Relaxed structures: Pm-3m K3OI(100) on Fd-3m Si(110)

3 cells of K3OI(100) on 4 of Si(110), with [011] along [1-10]; the film is strained by +3.3% and −2.6% in the plane and +0.1% along its normal. The learned potential PET-MAD placed the film on the substrate, for up to three pairs of terminations. DFT then relaxed up to 6 Å on each side of the interface, with the rest of the substrate held and the rest of the film rigid, and the same atoms of each slab alone.

The interface (8 H, 12 I, 36 K, 12 O and 96 Si atoms), relaxed in r2SCAN+rVV10:
164
Lattice="-7.6806 0 0 -3.8403 -10.862 0 0 0 57.6" pbc="T T F"
H -7.673 -8.639 6.775
H -3.832 -8.639 6.775
H -9.589 -6.282 6.775
H -5.749 -6.282 6.775
H -7.673 -3.208 6.775
H -3.832 -3.208 6.775
H -5.749 -0.851 6.775
H -1.909 -0.851 6.775
Si -9.593 -10.842 7.991
Si -5.753 -10.842 7.991
Si -7.672 -9.507 7.992
Si -3.832 -9.507 7.992
Si -5.753 -5.411 7.991
Si -1.913 -5.411 7.991
Si -7.672 -4.076 7.992
Si -3.832 -4.076 7.992
Si -7.675 -8.139 9.891
Si -3.834 -8.139 9.891
Si -9.594 -6.785 9.89
Si -5.754 -6.785 9.89
Si -7.675 -2.708 9.891
Si -3.835 -2.708 9.891
Si -5.754 -1.354 9.89
Si -1.913 -1.354 9.89
Si -9.598 -10.858 11.805
Si -5.758 -10.858 11.805
Si -7.677 -9.503 11.804
Si -3.836 -9.503 11.804
Si -9.598 -5.427 11.805
Si -5.758 -5.427 11.805
Si -7.677 -4.072 11.804
Si -3.836 -4.072 11.804
Si -7.681 -8.146 13.718
Si -3.84 -8.146 13.718
Si -9.601 -6.789 13.718
Si -5.76 -6.789 13.718
Si -7.681 -2.716 13.718
Si -3.84 -2.716 13.718
Si -5.76 -1.358 13.718
Si -1.92 -1.358 13.718
Si -7.681 -9.504 15.638
Si -3.84 -9.504 15.638
Si -5.76 -5.431 15.638
Si -1.92 -5.431 15.638
Si -7.681 -4.073 15.638
Si -3.84 -4.073 15.638
Si -5.76 0 15.638
Si -1.92 0 15.638
Si -7.681 -8.146 17.558
Si -3.84 -8.146 17.558
Si -9.601 -6.789 17.558
Si -5.76 -6.789 17.558
Si -7.681 -2.716 17.558
Si -3.84 -2.716 17.558
Si -5.76 -1.358 17.558
Si -1.92 -1.358 17.558
Si -7.681 -9.504 19.479
Si -3.84 -9.504 19.479
Si -5.76 -5.431 19.479
Si -1.92 -5.431 19.479
Si -7.681 -4.073 19.479
Si -3.84 -4.073 19.479
Si -5.76 0 19.479
Si -1.92 0 19.479
Si -7.681 -8.146 21.399
Si -3.84 -8.146 21.399
Si -9.601 -6.789 21.399
Si -5.76 -6.789 21.399
Si -7.681 -2.716 21.399
Si -3.84 -2.716 21.399
Si -5.76 -1.358 21.399
Si -1.92 -1.358 21.399
Si -7.681 -9.504 23.319
Si -3.84 -9.504 23.319
Si -5.76 -5.431 23.319
Si -1.92 -5.431 23.319
Si -7.681 -4.073 23.319
Si -3.84 -4.073 23.319
Si -5.76 0 23.319
Si -1.92 0 23.319
Si -7.747 -8.122 25.231
Si -7.659 -2.736 25.213
Si -5.747 -1.404 25.163
Si -1.919 -1.397 25.221
Si -3.831 -8.109 25.251
Si -5.779 -6.791 25.294
Si -9.599 -6.668 25.337
Si -3.828 -2.782 25.299
Si -7.815 -9.642 27.06
Si -5.974 -0.115 27.08
Si -1.987 -0.009 27.093
Si -3.924 -9.47 27.156
Si -7.418 -3.904 27.244
Si -5.665 -5.511 27.306
Si -9.447 -5.289 27.345
Si -3.802 -4.04 27.341
Si -6.377 -1.984 28.524
Si -7.668 -7.998 28.663
Si -2.548 -1.063 29.082
Si -3.662 -8.313 29.173
Si -5.63 -7.036 29.292
Si -9.537 -6.779 29.26
Si -4.217 -2.764 29.326
Si -8.221 -1.556 29.985
K -7.345 -4.417 30.624
K -9.214 -10.59 30.806
O -5.811 -6.399 30.784
K -3.707 -5.242 31.469
O -8.056 -1.922 31.536
K -5.242 -9.584 31.794
K -7.841 -7.625 32.09
K -2.923 -1.518 32.346
O -7.555 -10.022 32.596
K -8.023 -10.08 35.046
K -7.838 -2.754 35.149
I -4.074 -10.071 35.211
I -7.961 -6.319 35.231
I -4.09 -3.054 35.164
K -4.115 -6.563 35.282
O -7.924 -10.09 37.733
K -9.845 -8.28 37.733
K -6.004 -8.28 37.733
O -4.084 -6.469 37.733
K -6.004 -4.659 37.733
K -2.164 -4.659 37.733
O -7.924 -2.848 37.733
K -6.004 -1.038 37.733
K -2.164 -1.038 37.733
K -7.924 -10.09 40.365
I -4.084 -10.09 40.365
I -7.924 -6.469 40.365
K -4.084 -6.469 40.365
K -7.924 -2.848 40.365
I -4.084 -2.848 40.365
O -7.924 -10.09 42.997
K -9.845 -8.28 42.997
K -6.004 -8.28 42.997
O -4.084 -6.469 42.997
K -6.004 -4.659 42.997
K -2.164 -4.659 42.997
O -7.924 -2.848 42.997
K -6.004 -1.038 42.997
K -2.164 -1.038 42.997
K -7.924 -10.09 45.628
I -4.084 -10.09 45.628
I -7.924 -6.469 45.628
K -4.084 -6.469 45.628
K -7.924 -2.848 45.628
I -4.084 -2.848 45.628
K -9.849 -8.289 48.22
K -5.995 -8.278 48.224
K -6.008 -4.668 48.22
K -2.154 -4.658 48.224
K -5.995 -1.037 48.224
K -2.168 -1.048 48.22
O -7.922 -10.09 48.282
O -4.082 -6.47 48.282
O -7.922 -2.849 48.282
I -4.081 -10.093 50.708
I -7.922 -6.473 50.708
I -4.081 -2.852 50.708
K -7.922 -10.096 50.806
K -4.082 -6.476 50.806
K -7.922 -2.855 50.806

The strained slab of Pm-3m K3OI(100) alone (12 I, 36 K and 12 O atoms), relaxed in r2SCAN+rVV10:
60
Lattice="-7.6806 0 0 -3.8403 -10.862 0 0 0 32" pbc="T T F"
K -9.806 -8.299 6.809
K -5.958 -8.298 6.801
K -5.965 -4.679 6.809
K -2.118 -4.678 6.801
K -5.958 -1.057 6.801
K -2.125 -1.058 6.809
O -7.884 -10.108 6.938
O -4.043 -6.488 6.938
O -7.884 -2.867 6.938
I -4.037 -10.104 9.438
I -7.878 -6.483 9.438
I -4.037 -2.863 9.438
K -7.887 -10.106 9.516
K -4.046 -6.485 9.516
K -7.887 -2.865 9.516
O -7.885 -10.1 12.125
K -9.805 -8.29 12.125
K -5.965 -8.29 12.125
O -4.045 -6.479 12.125
K -5.965 -4.669 12.125
K -2.124 -4.669 12.125
O -7.885 -2.859 12.125
K -5.965 -1.048 12.125
K -2.124 -1.048 12.125
K -7.885 -10.1 14.757
I -4.044 -10.1 14.757
I -7.885 -6.479 14.757
K -4.045 -6.479 14.757
K -7.885 -2.859 14.757
I -4.045 -2.859 14.757
O -7.885 -10.1 17.389
K -9.805 -8.29 17.389
K -5.965 -8.29 17.389
O -4.045 -6.479 17.389
K -5.965 -4.669 17.389
K -2.124 -4.669 17.389
O -7.885 -2.859 17.389
K -5.965 -1.048 17.389
K -2.124 -1.048 17.389
K -7.885 -10.1 20.021
I -4.044 -10.1 20.021
I -7.885 -6.479 20.021
K -4.045 -6.479 20.021
K -7.885 -2.859 20.021
I -4.045 -2.859 20.021
K -9.809 -8.299 22.612
K -5.955 -8.289 22.616
K -5.969 -4.679 22.612
K -2.115 -4.668 22.616
K -2.129 -1.058 22.612
K -5.955 -1.048 22.616
O -7.883 -10.101 22.674
O -4.042 -6.48 22.674
O -7.883 -2.859 22.674
I -4.042 -10.104 25.1
I -7.882 -6.483 25.1
I -4.042 -2.862 25.1
K -7.883 -10.107 25.198
K -4.042 -6.486 25.198
K -7.883 -2.865 25.198

The interface (8 H, 12 I, 36 K, 12 O and 96 Si atoms), relaxed in r2SCAN+rVV10:
164
Lattice="-7.6806 0 0 -3.8403 -10.862 0 0 0 57.6" pbc="T T F"
H -7.673 -8.639 6.67
H -3.832 -8.639 6.67
H -9.589 -6.282 6.67
H -5.749 -6.282 6.67
H -7.673 -3.208 6.67
H -3.832 -3.208 6.67
H -5.749 -0.851 6.67
H -1.909 -0.851 6.67
Si -9.593 -10.842 7.885
Si -5.753 -10.842 7.885
Si -7.672 -9.507 7.886
Si -3.832 -9.507 7.886
Si -5.753 -5.411 7.885
Si -1.913 -5.411 7.885
Si -7.672 -4.076 7.886
Si -3.832 -4.076 7.886
Si -7.675 -8.139 9.786
Si -3.834 -8.139 9.786
Si -9.594 -6.785 9.784
Si -5.754 -6.785 9.784
Si -7.675 -2.708 9.786
Si -3.835 -2.708 9.786
Si -5.754 -1.354 9.784
Si -1.913 -1.354 9.784
Si -9.598 -10.858 11.7
Si -5.758 -10.858 11.7
Si -7.677 -9.503 11.698
Si -3.836 -9.503 11.698
Si -9.598 -5.427 11.7
Si -5.758 -5.427 11.7
Si -7.677 -4.072 11.698
Si -3.836 -4.072 11.698
Si -7.681 -8.146 13.613
Si -3.84 -8.146 13.613
Si -9.601 -6.789 13.613
Si -5.76 -6.789 13.613
Si -7.681 -2.716 13.613
Si -3.84 -2.716 13.613
Si -5.76 -1.358 13.613
Si -1.92 -1.358 13.613
Si -7.681 -9.504 15.533
Si -3.84 -9.504 15.533
Si -5.76 -5.431 15.533
Si -1.92 -5.431 15.533
Si -7.681 -4.073 15.533
Si -3.84 -4.073 15.533
Si -5.76 0 15.533
Si -1.92 0 15.533
Si -7.681 -8.146 17.453
Si -3.84 -8.146 17.453
Si -9.601 -6.789 17.453
Si -5.76 -6.789 17.453
Si -7.681 -2.716 17.453
Si -3.84 -2.716 17.453
Si -5.76 -1.358 17.453
Si -1.92 -1.358 17.453
Si -7.681 -9.504 19.373
Si -3.84 -9.504 19.373
Si -5.76 -5.431 19.373
Si -1.92 -5.431 19.373
Si -7.681 -4.073 19.373
Si -3.84 -4.073 19.373
Si -5.76 0 19.373
Si -1.92 0 19.373
Si -7.681 -8.146 21.294
Si -3.84 -8.146 21.294
Si -9.601 -6.789 21.294
Si -5.76 -6.789 21.294
Si -7.681 -2.716 21.294
Si -3.84 -2.716 21.294
Si -5.76 -1.358 21.294
Si -1.92 -1.358 21.294
Si -7.681 -9.504 23.214
Si -3.84 -9.504 23.214
Si -5.76 -5.431 23.214
Si -1.92 -5.431 23.214
Si -7.681 -4.073 23.214
Si -3.84 -4.073 23.214
Si -5.76 0 23.214
Si -1.92 0 23.214
Si -9.603 -6.8 25.133
Si -5.763 -6.8 25.131
Si -5.763 -1.366 25.138
Si -1.923 -1.368 25.131
Si -7.683 -8.167 25.165
Si -3.842 -8.167 25.165
Si -7.684 -2.736 25.163
Si -3.841 -2.736 25.163
Si -5.763 -10.853 27.063
Si -9.603 -10.828 27.059
Si -7.677 -9.481 27.132
Si -3.849 -9.482 27.132
Si -5.763 -5.404 27.05
Si -1.923 -5.427 27.068
Si -7.687 -4.058 27.122
Si -3.838 -4.058 27.122
Si -9.605 -7.23 28.522
Si -5.765 -7.178 28.525
Si -5.765 -1.78 28.484
Si -1.923 -1.776 28.532
Si -7.666 -8.334 29.237
Si -3.865 -8.335 29.237
Si -7.675 -2.909 29.221
Si -3.853 -2.907 29.217
K -5.781 -9.903 32.308
K -9.622 -6.285 32.354
K -5.774 -2.713 32.385
I -9.621 -9.976 32.641
I -5.781 -6.283 32.571
I -1.945 -2.652 32.737
O -5.782 -9.906 35.016
K -7.702 -8.116 34.955
K -3.862 -8.116 34.956
O -9.623 -6.307 35.003
K -7.697 -4.498 34.997
K -3.87 -4.501 35.001
O -5.782 -2.692 35.043
K -7.698 -0.86 35.004
K -3.868 -0.859 35.007
I -9.623 -9.922 37.645
K -5.783 -9.922 37.645
K -9.623 -6.302 37.645
I -5.783 -6.302 37.645
K -5.783 -2.681 37.645
I -1.943 -2.681 37.645
O -5.783 -9.922 40.277
K -7.703 -8.112 40.277
K -3.863 -8.112 40.277
O -9.623 -6.302 40.277
K -7.703 -4.491 40.277
K -3.863 -4.491 40.277
O -5.783 -2.681 40.277
K -7.703 -0.871 40.277
K -3.863 -0.871 40.277
I -9.623 -9.922 42.909
K -5.783 -9.922 42.909
K -9.623 -6.302 42.909
I -5.783 -6.302 42.909
K -5.783 -2.681 42.909
I -1.943 -2.681 42.909
O -5.783 -9.922 45.541
K -7.703 -8.112 45.541
K -3.863 -8.112 45.541
O -9.623 -6.302 45.541
K -7.703 -4.491 45.541
K -3.863 -4.491 45.541
O -5.783 -2.681 45.541
K -7.703 -0.871 45.541
K -3.863 -0.871 45.541
I -9.616 -9.927 48.228
K -5.791 -9.931 48.15
K -9.631 -6.31 48.15
I -5.776 -6.306 48.228
K -5.791 -2.689 48.15
I -1.935 -2.686 48.228
O -5.783 -9.932 50.727
O -9.624 -6.312 50.727
O -5.783 -2.691 50.727
K -7.704 -8.123 50.858
K -3.857 -8.122 50.864
K -7.697 -4.501 50.864
K -3.864 -4.502 50.858
K -7.704 -0.881 50.858
K -3.857 -0.88 50.864

The strained slab of Pm-3m K3OI(100) alone (12 I, 36 K and 12 O atoms), relaxed in r2SCAN+rVV10:
60
Lattice="-7.6806 0 0 -3.8403 -10.862 0 0 0 32" pbc="T T F"
K -5.793 -9.927 6.826
K -9.633 -6.306 6.826
K -5.793 -2.686 6.826
I -9.632 -9.926 6.854
I -5.792 -6.305 6.854
I -1.951 -2.685 6.854
O -5.792 -9.925 9.335
O -9.633 -6.304 9.335
O -5.792 -2.684 9.335
K -7.713 -8.116 9.371
K -3.872 -8.115 9.371
K -7.712 -4.494 9.371
K -3.873 -4.495 9.371
K -7.713 -0.875 9.371
K -3.872 -0.873 9.371
I -9.634 -9.923 11.972
K -5.794 -9.923 11.972
K -9.634 -6.302 11.972
I -5.794 -6.302 11.972
K -5.794 -2.681 11.972
I -1.954 -2.681 11.972
O -5.794 -9.923 14.604
K -7.714 -8.112 14.604
K -3.874 -8.112 14.604
O -9.634 -6.302 14.604
K -7.714 -4.492 14.604
K -3.874 -4.492 14.604
O -5.794 -2.681 14.604
K -7.714 -0.871 14.604
K -3.874 -0.871 14.604
I -9.634 -9.923 17.236
K -5.794 -9.923 17.236
K -9.634 -6.302 17.236
I -5.794 -6.302 17.236
K -5.794 -2.681 17.236
I -1.954 -2.681 17.236
O -5.794 -9.923 19.868
K -7.714 -8.112 19.868
K -3.874 -8.112 19.868
O -9.634 -6.302 19.868
K -7.714 -4.492 19.868
K -3.874 -4.492 19.868
O -5.794 -2.681 19.868
K -7.714 -0.871 19.868
K -3.874 -0.871 19.868
K -5.802 -9.931 22.477
K -9.642 -6.31 22.477
K -5.802 -2.69 22.477
I -9.627 -9.928 22.555
I -5.786 -6.307 22.555
I -1.946 -2.686 22.555
O -5.794 -9.933 25.055
O -9.634 -6.312 25.055
O -5.794 -2.691 25.055
K -7.715 -8.123 25.185
K -3.868 -8.122 25.191
K -7.708 -4.502 25.191
K -3.875 -4.502 25.185
K -7.715 -0.882 25.185
K -3.868 -0.881 25.191
